Relaxed crystal structures

MgNiZn2 (Fm-3m), relaxed in PBEsol:
{"group": "Fm-3m", "cell": {"a": 5.999}, "sites": [["Mg", "4b", 0.5, 0.5, 0.5], ["Ni", "4a", 0, 0, 0], ["Zn", "8c", 0.25, 0.25, 0.25]]}

Mg2NiGa (Fm-3m), relaxed in PBEsol:
{"group": "Fm-3m", "cell": {"a": 6.296}, "sites": [["Ga", "4b", 0.5, 0.5, 0.5], ["Ni", "4a", 0, 0, 0], ["Mg", "8c", 0.25, 0.25, 0.25]]}

Li2NiGe (F-43m), relaxed in PBEsol:
{"group": "F-43m", "cell": {"a": 5.749}, "sites": [["Ge", "4a", 0, 0, 0], ["Li", "4b", 0.5, 0.5, 0.5], ["Ni", "4c", 0.25, 0.25, 0.25], ["Li", "4d", 0.75, 0.75, 0.75]]}

Mg2NiPd (Fm-3m), relaxed in PBEsol:
{"group": "Fm-3m", "cell": {"a": 6.163}, "sites": [["Pd", "4b", 0.5, 0.5, 0.5], ["Ni", "4a", 0, 0, 0], ["Mg", "8c", 0.25, 0.25, 0.25]]}
